Relaxed structures from a DFT study of these cases:
- a regular C-C bond with added F near the interface of SiO2 on the polar faces of 4H-SiC (model 4)
- a regular C-C bond near the interface of SiO2 on the polar faces of 4H-SiC (model 4)

They can include metastable forms and reference structures, such as a clean host or a free molecule. Learned potentials proposed many of the starting structures, and made any amorphous part.

A periodic cell (C92FH8O62Si118, charge -2, net moment 1 μB), relaxed in r2SCAN:
281
Lattice="11.0972 0 0 -0.4268 11.089 0 -0.2095 -0.4619 25.8273" pbc="T T T"
C 8.889 4.118 0.639
C 10.219 9.209 0.553
C 1.65 0.389 0.709
C 9.742 1.12 0.715
C 6.717 1.913 0.686
C 0.766 3.325 0.707
C 7.182 9.961 0.679
C 4.185 10.661 0.734
C 3.774 2.571 0.828
C 5.925 4.712 0.811
C 2.951 5.53 0.774
C -0.039 6.276 0.76
C 8.05 7.029 0.788
C 5.075 7.733 0.822
C 2.187 8.555 0.759
Si 6.321 0.146 1.262
Si 8.456 2.368 1.306
Si 10.598 4.566 1.347
Si 1.685 6.785 1.312
Si 9.774 7.516 1.317
Si 0.812 9.741 1.317
Si 8.923 10.456 1.262
Si 3.355 0.838 1.382
Si 0.355 1.604 1.35
Si 2.484 3.814 1.361
Si 7.631 5.3 1.377
Si 4.648 6.004 1.369
Si 6.775 8.237 1.386
Si 5.45 3.054 1.523
Si 3.844 8.967 1.516
C 6.35 0.126 3.191
C 0.368 1.599 3.231
C 8.476 2.346 3.211
C 10.608 4.553 3.233
C 1.667 6.786 3.221
C 9.771 7.523 3.218
C 0.803 9.722 3.212
C 8.916 10.458 3.175
C 3.358 0.843 3.265
C 2.496 3.81 3.253
C 7.63 5.289 3.259
C 4.656 6.016 3.264
C 6.78 8.255 3.263
C 3.815 8.985 3.346
C 5.482 3.058 3.351
Si 9.756 1.095 3.847
Si 7.206 9.986 3.847
Si 1.642 0.361 3.876
Si 6.784 1.825 3.893
Si 3.762 2.571 3.919
Si 0.79 3.322 3.877
Si 8.909 4.059 3.875
Si 5.928 4.801 3.918
Si 2.934 5.537 3.875
Si -0.046 6.284 3.856
Si 8.062 7.021 3.879
Si 5.091 7.738 3.922
Si 2.081 8.495 3.886
Si 10.189 9.245 3.855
Si 4.234 10.726 3.901
C 9.754 1.101 5.739
C -0.055 6.278 5.741
C 10.183 9.239 5.741
C 7.199 9.979 5.744
C 1.651 0.361 5.758
C 6.779 1.832 5.772
C 3.774 2.576 5.786
C 0.787 3.315 5.759
C 8.906 4.054 5.758
C 5.927 4.795 5.786
C 2.933 5.538 5.759
C 8.057 7.017 5.757
C 5.07 7.754 5.79
C 2.071 8.498 5.766
C 4.224 10.723 5.778
Si 8.057 0.605 6.396
Si 5.067 1.352 6.421
Si 2.07 2.089 6.405
Si 10.179 2.819 6.401
Si 7.204 3.558 6.412
Si 4.213 4.301 6.402
Si 1.22 5.043 6.38
Si 9.334 5.785 6.387
Si 6.349 6.525 6.401
Si 3.356 7.261 6.402
Si 0.358 8.004 6.389
Si 8.478 8.743 6.383
Si 5.496 9.485 6.413
Si 2.508 10.224 6.401
Si 10.609 10.963 6.376
C -0.064 -0.12 8.269
C 8.051 0.601 8.287
C 5.064 1.344 8.315
C 2.072 2.099 8.293
C 10.176 2.817 8.3
C 7.201 3.56 8.301
C 4.21 4.296 8.281
C 1.216 5.038 8.267
C 9.323 5.776 8.277
C 6.333 6.528 8.281
C 3.35 7.253 8.29
C 0.359 8.004 8.28
C 8.466 8.748 8.272
C 5.487 9.487 8.313
C 2.502 10.223 8.29
Si 1.647 0.375 8.902
Si 9.747 1.089 8.935
Si 6.78 1.831 8.937
Si 3.787 2.58 8.939
Si 0.784 3.324 8.926
Si 8.906 4.055 8.938
Si 5.915 4.8 8.909
Si 2.927 5.514 8.903
Si -0.063 6.266 8.891
Si 8.039 7.018 8.89
Si 5.055 7.758 8.928
Si 2.075 8.492 8.905
Si 10.173 9.249 8.891
Si 7.2 9.977 8.938
Si 4.202 10.713 8.957
C 1.653 0.385 10.77
C 9.741 1.083 10.835
C 6.794 1.823 10.806
C 3.809 2.581 10.827
C 0.777 3.327 10.82
C 8.911 4.063 10.839
C 5.916 4.812 10.768
C 2.927 5.492 10.776
C -0.055 6.265 10.762
C 8.037 7.023 10.754
C 5.048 7.762 10.821
C 2.077 8.485 10.782
C 10.178 9.256 10.764
C 7.198 9.979 10.838
C 4.197 10.709 10.87
Si 9.759 7.516 11.324
Si 0.35 1.59 11.418
Si 7.612 5.303 11.422
Si 4.625 6.014 11.403
Si 1.663 6.737 11.373
Si 6.77 8.253 11.432
Si 0.799 9.744 11.359
Si 6.346 0.131 11.486
Si 3.345 0.885 11.469
Si 8.482 2.339 11.499
Si 5.561 3.086 11.473
Si 2.502 3.76 11.457
Si 10.611 4.579 11.493
Si 3.756 8.976 11.496
Si 8.903 10.443 11.51
C 9.773 7.524 13.139
C 5.847 3.172 13.227
C 1.709 6.674 13.216
C 0.816 9.75 13.198
C 0.331 1.573 13.277
C 7.643 5.378 13.296
C 4.61 6.009 13.275
C 6.776 8.255 13.326
C 6.343 0.154 13.389
C 3.259 0.952 13.397
C 8.569 2.342 13.418
C 2.46 3.63 13.378
C 10.609 4.625 13.483
C 3.736 8.984 13.465
C 8.905 10.398 13.527
H 4.353 2.741 13.819
Si 8.137 7.064 13.824
Si 1.582 0.338 13.885
Si 5.935 4.819 13.862
Si 2.938 5.414 13.891
Si 0.002 6.473 13.937
Si 5.082 7.704 13.93
Si 1.901 8.409 13.945
Si 10.339 9.09 13.948
Si 9.779 1.071 14.001
Si 6.843 1.907 13.978
C 3.326 2.433 13.96
Si 0.723 3.279 13.976
Si 8.859 4.137 14.002
Si 4.171 10.783 13.987
Si 7.119 9.952 14.053
C 0.37 8.002 15.167
F 3.184 2.383 15.37
O 8.453 7.027 15.449
O 1.372 0.374 15.531
O 5.721 4.926 15.504
O 2.831 5.428 15.527
O 6.978 1.924 15.634
O 0.653 3.015 15.62
O 8.613 4.378 15.64
O 5.353 7.519 15.556
O 4.231 10.667 15.631
O 9.971 1.113 15.655
O 6.76 9.873 15.694
Si 0.372 1.501 16.173
H 0.372 8.055 16.248
Si 8.466 5.772 16.478
Si 5.63 6.212 16.492
Si 5.444 10.224 16.608
Si 2.917 5.492 17.125
Si 6.742 1.856 17.214
O 7.061 6.052 17.304
O 9.79 5.753 17.406
O 4.333 6.246 17.481
O 6.233 0.375 17.578
O 5.569 2.902 17.588
O 1.466 6.115 17.55
O 0.52 1.451 17.766
O 4.872 9.195 17.757
O 3.187 4.118 17.944
O 8.032 2.012 18.216
Si -0.011 6.213 18.228
Si 4.486 3.44 18.645
O -0.346 7.764 18.595
Si 0.236 0.879 19.235
O 10.499 10.383 19.173
Si 4.593 9.611 19.305
O 3.945 -0.28 19.481
O 3.798 2.268 19.478
O 0.062 5.242 19.551
Si -0.009 8.952 19.632
O 5.386 4.325 19.693
O 10.12 1.776 19.849
Si 8.499 1.969 19.776
O 1.594 9.008 19.763
O 5.98 9.973 19.995
O 1.601 0.952 20.11
Si 3.221 0.971 20.188
O 2.272 6.467 20.236
O 4.043 8.359 20.189
O 7.92 3.377 20.387
Si 2.544 8.021 20.623
O 7.945 0.763 20.729
Si 1.103 5.454 20.752
Si 6.44 3.89 20.855
O 8.277 9.285 20.944
O -0.501 8.491 21.109
Si 7.074 10.341 21.08
O 1.828 4.152 21.398
O 5.809 2.6 21.595
O 8.586 6.754 21.726
O 3.647 1.088 21.761
Si 9.168 8.263 21.809
O 6.553 5.141 21.873
O 0.414 6.174 22.03
O 2.16 8.211 22.203
Si 4.579 2.161 22.524
O 6.552 10.069 22.593
Si 7.499 6.105 22.749
Si 2.451 4.37 22.901
O 3.794 3.51 22.96
Si 1.403 7.026 23.032
O 2.627 5.95 23.299
O 6.639 7.377 23.366
O 9.191 8.565 23.413
Si 6.248 8.946 23.731
O 5.213 1.537 23.885
O 8.251 5.173 23.882
O 4.64 9.033 23.935
O 7.654 2.55 24.042
O 2.973 -0.346 24.137
O 1.003 1.431 24.105
O 10.123 3.243 24.086
O 1.464 3.929 24.073
O -0.012 10.059 24.072
O 0.332 7.466 24.164
Si 10.381 8.68 24.525
Si 8.657 3.726 24.582
Si 1.479 0.003 24.686
Si 0.475 2.842 24.695
Si 6.277 2.274 24.867
Si 3.471 9.623 24.875
O 7.041 9.466 25.043
O 5.746 3.835 25.214
O 2.458 8.325 25.184
H 9.536 0.671 25.443
H 2.777 5.08 25.512
H -0.253 5.797 25.493
H 7.804 6.569 25.526
H 3.63 2.121 25.562
H 4.805 7.276 25.558

A periodic cell (C92FH8O62Si118, charge -1), relaxed in r2SCAN:
281
Lattice="11.0972 0 0 -0.4268 11.089 0 -0.2095 -0.4619 25.8273" pbc="T T T"
C 8.886 4.122 0.639
C 10.216 9.215 0.552
C 1.647 0.394 0.705
C 9.739 1.124 0.712
C 6.714 1.919 0.682
C 0.762 3.329 0.707
C 7.177 9.965 0.674
C 4.182 10.666 0.736
C 3.77 2.576 0.822
C 5.923 4.717 0.806
C 2.947 5.534 0.773
C -0.043 6.279 0.755
C 8.047 7.032 0.782
C 5.071 7.736 0.819
C 2.184 8.561 0.761
Si 6.317 0.153 1.252
Si 0.352 1.608 1.341
Si 8.452 2.373 1.294
Si 10.594 4.57 1.339
Si 1.681 6.788 1.302
Si 9.771 7.52 1.305
Si 0.807 9.748 1.309
Si 8.92 10.46 1.253
Si 3.35 0.843 1.372
Si 2.48 3.818 1.352
Si 7.629 5.305 1.369
Si 4.645 6.007 1.359
Si 6.771 8.239 1.375
Si 5.446 3.058 1.512
Si 3.843 8.971 1.51
C 6.35 0.129 3.189
C 0.364 1.599 3.228
C 8.471 2.35 3.205
C 2.49 3.813 3.248
C 10.603 4.558 3.23
C 1.663 6.791 3.214
C 9.765 7.524 3.21
C 0.796 9.726 3.209
C 8.912 10.462 3.175
C 3.355 0.847 3.259
C 5.477 3.06 3.342
C 7.625 5.295 3.256
C 4.656 6.018 3.258
C 6.777 8.257 3.257
C 3.81 8.987 3.341
Si 9.75 1.105 3.837
Si -0.053 6.292 3.846
Si 10.184 9.239 3.845
Si 7.203 9.986 3.844
Si 1.643 0.363 3.865
Si 6.78 1.834 3.883
Si 3.759 2.574 3.907
Si 0.783 3.325 3.867
Si 8.903 4.063 3.871
Si 5.925 4.799 3.908
Si 2.932 5.542 3.863
Si 8.063 7.025 3.869
Si 5.086 7.743 3.911
Si 2.076 8.499 3.88
Si 4.229 10.727 3.893
C 1.644 0.365 5.748
C 9.75 1.104 5.732
C 0.784 3.321 5.748
C 2.928 5.543 5.746
C -0.059 6.284 5.736
C 10.182 9.242 5.734
C 7.2 9.985 5.739
C 6.778 1.837 5.768
C 3.773 2.578 5.775
C 8.903 4.056 5.754
C 5.924 4.799 5.778
C 8.055 7.02 5.753
C 5.073 7.754 5.778
C 2.07 8.503 5.757
C 4.222 10.724 5.77
Si 8.054 0.609 6.401
Si 5.067 1.353 6.413
Si 2.065 2.095 6.395
Si 10.178 2.824 6.394
Si 7.203 3.563 6.409
Si 4.208 4.306 6.391
Si 1.218 5.047 6.376
Si 9.332 5.783 6.383
Si 6.347 6.524 6.406
Si 3.356 7.267 6.39
Si 0.362 8.009 6.383
Si 8.475 8.75 6.382
Si 5.499 9.486 6.403
Si 2.506 10.229 6.392
Si 10.603 10.966 6.379
C -0.066 -0.117 8.267
C 8.05 0.609 8.293
C 5.066 1.349 8.301
C 2.069 2.103 8.275
C 10.176 2.821 8.291
C 7.201 3.563 8.301
C 4.21 4.3 8.265
C 1.218 5.045 8.258
C 9.325 5.78 8.272
C 6.334 6.524 8.283
C 3.354 7.266 8.271
C 0.36 8.009 8.274
C 8.47 8.748 8.273
C 5.496 9.486 8.296
C 2.506 10.231 8.279
Si 1.647 0.384 8.894
Si 9.749 1.096 8.938
Si 6.77 1.838 8.942
Si 3.78 2.583 8.912
Si 0.787 3.329 8.918
Si 8.909 4.058 8.933
Si 5.907 4.794 8.913
Si 2.933 5.527 8.884
Si -0.061 6.269 8.887
Si 8.037 7.015 8.893
Si 5.056 7.761 8.92
Si 2.077 8.502 8.895
Si 10.175 9.253 8.894
Si 7.202 9.979 8.936
Si 4.213 10.714 8.94
C 2.936 5.516 10.742
C 1.647 0.395 10.755
C 9.738 1.092 10.845
C 6.77 1.838 10.829
C 3.783 2.576 10.779
C 0.781 3.335 10.806
C 8.912 4.063 10.835
C 5.9 4.79 10.786
C -0.056 6.268 10.757
C 8.03 7.012 10.759
C 5.05 7.764 10.811
C 2.075 8.497 10.771
C 10.18 9.256 10.771
C 7.203 9.978 10.837
C 4.212 10.706 10.836
Si 9.755 7.511 11.329
Si 3.356 0.873 11.449
Si 0.36 1.607 11.412
Si 2.511 3.792 11.434
Si 7.598 5.284 11.419
Si 4.619 6.024 11.397
Si 1.665 6.745 11.358
Si 6.767 8.251 11.432
Si 0.806 9.762 11.364
Si 6.345 0.121 11.478
Si 8.468 2.345 11.49
Si 5.468 3.061 11.464
Si 10.621 4.578 11.494
Si 3.756 8.98 11.481
Si 8.905 10.445 11.514
C 9.748 7.51 13.146
C 1.699 6.691 13.199
C 0.844 9.808 13.21
C 0.347 1.614 13.277
C 7.562 5.272 13.301
C 4.598 6.021 13.272
C 6.773 8.242 13.325
C 6.339 0.125 13.383
C 3.401 1.055 13.381
C 8.449 2.359 13.411
C 5.279 3.002 13.392
C 2.649 3.645 13.352
C 3.733 8.975 13.448
C 10.647 4.606 13.494
C 8.91 10.413 13.538
C 3.773 2.57 13.726
Si 8.094 7.011 13.822
Si 1.679 0.434 13.87
Si 5.802 4.752 13.909
Si 2.931 5.44 13.888
Si 0.003 6.474 13.932
Si 5.08 7.702 13.933
Si 1.904 8.425 13.928
Si 10.346 9.106 13.942
Si 9.764 1.109 13.986
Si 6.706 1.872 14.021
Si 0.87 3.295 13.973
Si 8.859 4.111 14.02
Si 4.173 10.763 13.967
Si 7.123 9.941 14.066
C 0.378 8.011 15.155
O 8.431 6.98 15.436
O 1.478 0.48 15.544
O 5.658 4.905 15.541
O 2.818 5.465 15.524
O 10.015 1.193 15.625
O 0.815 3.045 15.624
O 5.355 7.506 15.555
O 4.239 10.63 15.608
O 6.932 1.903 15.652
O 8.609 4.35 15.652
O 6.755 9.861 15.7
Si 0.403 1.57 16.181
H 0.382 8.06 16.237
Si 8.449 5.746 16.492
Si 5.603 6.209 16.515
H 2.823 0.731 16.556
Si 5.432 10.207 16.62
Si 2.901 5.489 17.129
Si 6.723 1.838 17.246
F 3.248 1.088 17.319
O 7.042 6.033 17.305
O 9.774 5.747 17.413
O 4.305 6.265 17.494
O 6.241 0.347 17.591
O 5.568 2.887 17.629
O 1.442 6.093 17.552
O 0.452 1.481 17.769
O 4.83 9.194 17.763
O 3.191 4.11 17.929
O 8.037 2 18.212
Si -0.027 6.207 18.24
O -0.349 7.765 18.586
Si 4.475 3.439 18.669
Si 0.227 0.883 19.241
O 10.505 10.383 19.157
Si 4.601 9.599 19.328
O 4.006 -0.269 19.593
O 3.806 2.328 19.59
O 0.037 5.243 19.567
Si -0.002 8.954 19.622
O 5.388 4.353 19.689
O 1.602 9.014 19.746
Si 8.486 1.966 19.782
O 10.104 1.758 19.877
O 6.03 9.887 19.97
O 1.604 0.954 20.091
Si 3.222 0.99 20.214
O 2.245 6.47 20.24
O 4.042 8.339 20.196
O 7.909 3.377 20.381
Si 2.537 8.023 20.621
O 7.897 0.766 20.72
Si 1.082 5.455 20.765
Si 6.43 3.9 20.852
O 8.322 9.327 20.963
O -0.484 8.48 21.101
Si 7.076 10.333 21.072
O 1.815 4.159 21.413
O 5.8 2.616 21.606
O 8.578 6.77 21.718
O 3.601 1.113 21.805
Si 9.184 8.269 21.806
O 6.556 5.145 21.877
O 0.397 6.174 22.048
O 2.147 8.22 22.201
Si 4.564 2.181 22.528
O 6.541 10.058 22.584
Si 7.501 6.113 22.744
Si 2.45 4.385 22.907
O 3.8 3.541 22.978
Si 1.395 7.033 23.03
O 2.62 5.966 23.307
O 6.641 7.377 23.38
O 9.196 8.557 23.415
Si 6.247 8.945 23.727
O 5.204 1.549 23.889
O 8.256 5.182 23.883
O 4.64 9.028 23.947
O 7.657 2.554 24.043
O 2.971 -0.346 24.141
O 1.005 1.44 24.105
O 10.124 3.251 24.088
O 1.47 3.941 24.088
O -0.02 10.069 24.073
O 0.341 7.477 24.179
Si 10.383 8.686 24.521
Si 8.657 3.735 24.573
Si 1.477 0.01 24.678
Si 0.477 2.851 24.69
Si 6.276 2.282 24.857
Si 3.47 9.627 24.874
O 7.039 9.475 25.043
O 5.752 3.844 25.214
O 2.458 8.33 25.199
H 9.536 0.673 25.439
H 2.775 5.083 25.51
H -0.255 5.799 25.487
H 7.799 6.57 25.519
H 3.626 2.126 25.556
H 4.801 7.279 25.554

A periodic cell (C92FH8O62Si118, charge -1), relaxed in r2SCAN:
281
Lattice="11.0972 0 0 -0.4268 11.089 0 -0.2095 -0.4619 25.8273" pbc="T T T"
C 8.875 4.114 0.639
C 10.207 9.203 0.55
C 1.635 0.385 0.71
C 9.729 1.115 0.716
C 6.702 1.908 0.689
C 0.752 3.322 0.709
C 7.167 9.949 0.675
C 4.172 10.656 0.739
C 3.76 2.567 0.827
C 5.914 4.706 0.807
C 2.939 5.527 0.776
C -0.05 6.272 0.76
C 8.039 7.023 0.784
C 5.064 7.727 0.826
C 2.176 8.552 0.766
Si 6.308 0.142 1.248
Si 8.912 10.449 1.249
Si 0.342 1.601 1.341
Si 8.441 2.366 1.292
Si 10.584 4.561 1.335
Si 1.673 6.78 1.303
Si 9.762 7.513 1.304
Si 0.796 9.739 1.306
Si 3.341 0.833 1.37
Si 2.47 3.81 1.35
Si 7.621 5.295 1.367
Si 4.638 5.997 1.358
Si 6.764 8.229 1.38
Si 5.438 3.047 1.512
Si 3.835 8.964 1.512
C 6.345 0.122 3.193
C 0.358 1.594 3.233
C 8.465 2.345 3.21
C 10.597 4.553 3.234
C 1.657 6.785 3.22
C 9.759 7.519 3.216
C 0.79 9.72 3.214
C 8.906 10.456 3.179
C 3.35 0.841 3.263
C 5.471 3.055 3.348
C 2.484 3.808 3.253
C 7.619 5.289 3.261
C 4.65 6.012 3.263
C 6.771 8.25 3.266
C 3.805 8.981 3.348
Si 9.744 1.1 3.838
Si -0.059 6.287 3.846
Si 10.179 9.235 3.847
Si 7.198 9.981 3.845
Si 1.637 0.358 3.864
Si 6.775 1.828 3.883
Si 3.754 2.569 3.909
Si 0.777 3.321 3.867
Si 8.898 4.057 3.871
Si 5.92 4.794 3.909
Si 2.927 5.537 3.864
Si 8.057 7.019 3.872
Si 5.081 7.738 3.914
Si 2.071 8.494 3.882
Si 4.225 10.722 3.893
C 9.747 1.102 5.74
C -0.062 6.282 5.741
C 10.179 9.241 5.742
C 7.197 9.983 5.747
C 1.641 0.364 5.754
C 6.776 1.836 5.774
C 3.771 2.576 5.784
C 0.781 3.319 5.754
C 8.901 4.054 5.761
C 5.922 4.798 5.785
C 2.926 5.541 5.752
C 8.052 7.018 5.762
C 5.071 7.752 5.787
C 2.067 8.5 5.765
C 4.219 10.723 5.776
Si 8.051 0.609 6.405
Si 5.066 1.351 6.415
Si 2.062 2.094 6.397
Si 10.177 2.823 6.398
Si 7.201 3.562 6.412
Si 4.206 4.306 6.394
Si 1.215 5.046 6.378
Si 9.33 5.782 6.387
Si 6.344 6.522 6.412
Si 3.354 7.265 6.395
Si 0.359 8.008 6.387
Si 8.473 8.749 6.385
Si 5.496 9.486 6.407
Si 2.504 10.228 6.393
Si 10.602 10.966 6.383
C -0.064 -0.114 8.278
C 8.05 0.613 8.304
C 5.069 1.349 8.309
C 2.068 2.105 8.283
C 10.18 2.824 8.303
C 7.203 3.566 8.309
C 4.212 4.304 8.274
C 1.218 5.048 8.263
C 9.325 5.783 8.279
C 6.333 6.524 8.295
C 3.354 7.266 8.281
C 0.359 8.011 8.281
C 8.47 8.75 8.28
C 5.495 9.489 8.307
C 2.506 10.232 8.284
Si 1.651 0.383 8.899
Si 9.75 1.099 8.945
Si 6.775 1.845 8.949
Si 3.782 2.585 8.907
Si 0.788 3.337 8.924
Si 8.912 4.063 8.941
Si 5.911 4.794 8.92
Si 2.929 5.53 8.89
Si -0.061 6.273 8.893
Si 8.039 7.018 8.899
Si 5.056 7.764 8.927
Si 2.077 8.502 8.901
Si 10.175 9.255 8.901
Si 7.204 9.982 8.942
Si 4.21 10.713 8.945
C 1.658 0.398 10.766
C 9.745 1.098 10.849
C 6.776 1.85 10.844
C 3.787 2.582 10.777
C 0.789 3.347 10.819
C 8.918 4.071 10.844
C 5.905 4.791 10.801
C 2.934 5.519 10.755
C -0.056 6.275 10.764
C 8.033 7.019 10.766
C 5.053 7.769 10.819
C 2.077 8.501 10.776
C 10.181 9.263 10.778
C 7.205 9.987 10.842
C 4.208 10.71 10.849
Si 9.758 7.519 11.338
Si 3.362 0.886 11.446
Si 0.364 1.613 11.424
Si 2.52 3.795 11.432
Si 7.606 5.294 11.428
Si 4.62 6.032 11.411
Si 1.663 6.755 11.367
Si 6.772 8.26 11.441
Si 0.807 9.762 11.369
Si 6.348 0.126 11.491
Si 8.482 2.352 11.5
Si 5.467 3.065 11.461
Si 10.623 4.589 11.508
Si 3.757 8.981 11.492
Si 8.91 10.454 11.528
C 1.697 6.704 13.206
C 9.751 7.519 13.153
C 0.847 9.811 13.208
C 0.352 1.621 13.277
C 2.633 3.679 13.334
C 7.567 5.285 13.308
C 4.598 6.037 13.279
C 6.781 8.257 13.327
C 6.346 0.131 13.384
C 3.398 1.036 13.361
C 8.468 2.368 13.416
C 5.314 3.02 13.379
C 10.65 4.615 13.513
C 3.736 8.983 13.46
C 8.918 10.427 13.554
C 3.776 2.582 13.803
Si 8.098 7.025 13.833
Si 1.666 0.43 13.89
Si 5.809 4.784 13.921
Si 2.931 5.472 13.91
Si 5.092 7.716 13.944
Si 1.903 8.435 13.94
Si 9.784 1.121 14.02
Si 6.738 1.866 14.028
Si 0.862 3.291 13.986
Si 8.861 4.122 14.037
Si 0.002 6.489 13.95
Si 10.349 9.116 13.951
Si 4.187 10.765 13.985
Si 7.131 9.953 14.083
H 3.757 2.584 14.896
C 0.379 8.028 15.161
O 8.439 6.988 15.439
O 1.48 0.443 15.531
O 5.634 4.91 15.544
O 2.794 5.463 15.534
O 5.393 7.51 15.545
O 10.061 1.225 15.646
O 6.965 1.901 15.641
O 0.879 3.025 15.624
O 4.237 10.67 15.616
O 8.592 4.36 15.657
O 6.752 9.893 15.706
Si 0.475 1.546 16.212
H 0.385 8.083 16.242
Si 8.44 5.757 16.506
Si 5.59 6.219 16.533
Si 5.434 10.262 16.637
Si 2.875 5.545 17.164
Si 6.821 1.871 17.263
F 3.797 2.057 17.325
O 7.035 6.054 17.303
O 9.774 5.76 17.4
O 1.417 6.201 17.526
O 4.276 6.348 17.461
O 6.223 0.411 17.588
O 5.878 3.056 17.736
O 0.538 1.461 17.797
O 4.862 9.223 17.764
O 3.126 4.223 18.001
O 8.189 1.864 18.166
Si -0.042 6.246 18.241
Si 4.362 3.199 18.454
O -0.417 7.787 18.607
O 10.462 10.404 19.177
Si 0.23 0.895 19.276
Si 4.557 9.644 19.315
O 3.907 -0.254 19.461
O 0.044 5.253 19.538
O 5.223 4.259 19.644
Si -0.049 8.973 19.643
O 3.742 2.351 19.709
Si 8.512 1.953 19.766
O 1.556 9.003 19.757
O 10.141 1.815 19.897
O 5.934 10.018 20.02
O 1.572 0.915 20.174
Si 3.196 0.972 20.237
O 2.248 6.47 20.236
O 4.012 8.38 20.183
O 7.826 3.341 20.275
Si 2.517 8.025 20.616
O 7.989 0.739 20.739
Si 6.318 3.865 20.733
Si 1.085 5.449 20.743
O 8.214 9.226 20.936
O 10.565 8.512 21.124
Si 7.06 10.339 21.084
O 1.775 4.143 21.407
O 5.817 2.583 21.62
O 8.583 6.719 21.722
O 3.648 0.99 21.818
O 6.524 5.116 21.786
Si 9.135 8.236 21.801
O 0.384 6.179 22.017
O 2.141 8.211 22.203
Si 4.567 2.13 22.5
O 6.552 10.065 22.611
Si 7.449 6.06 22.686
Si 2.437 4.353 22.886
O 3.759 3.469 22.955
Si 1.383 7.013 23.011
O 2.604 5.938 23.29
O 6.616 7.351 23.335
O 9.167 8.543 23.412
Si 6.243 8.917 23.715
O 5.187 1.525 23.896
O 8.186 5.144 23.863
O 4.636 9.016 23.952
O 0.979 1.426 24.113
O 7.655 2.51 24.063
O 10.11 3.256 24.093
O 1.465 3.927 24.09
O -0.038 10.055 24.078
O 2.954 -0.361 24.152
O 0.332 7.462 24.169
Si 10.365 8.665 24.504
Si 8.631 3.721 24.561
Si 1.459 -0.003 24.677
Si 0.463 2.846 24.685
Si 6.258 2.26 24.851
Si 3.461 9.613 24.871
O 7.034 9.419 25.05
O 5.738 3.825 25.218
O 2.454 8.314 25.207
H 9.527 0.666 25.443
H 2.763 5.075 25.512
H -0.26 5.796 25.492
H 7.789 6.56 25.52
H 3.619 2.118 25.56
H 4.798 7.274 25.561
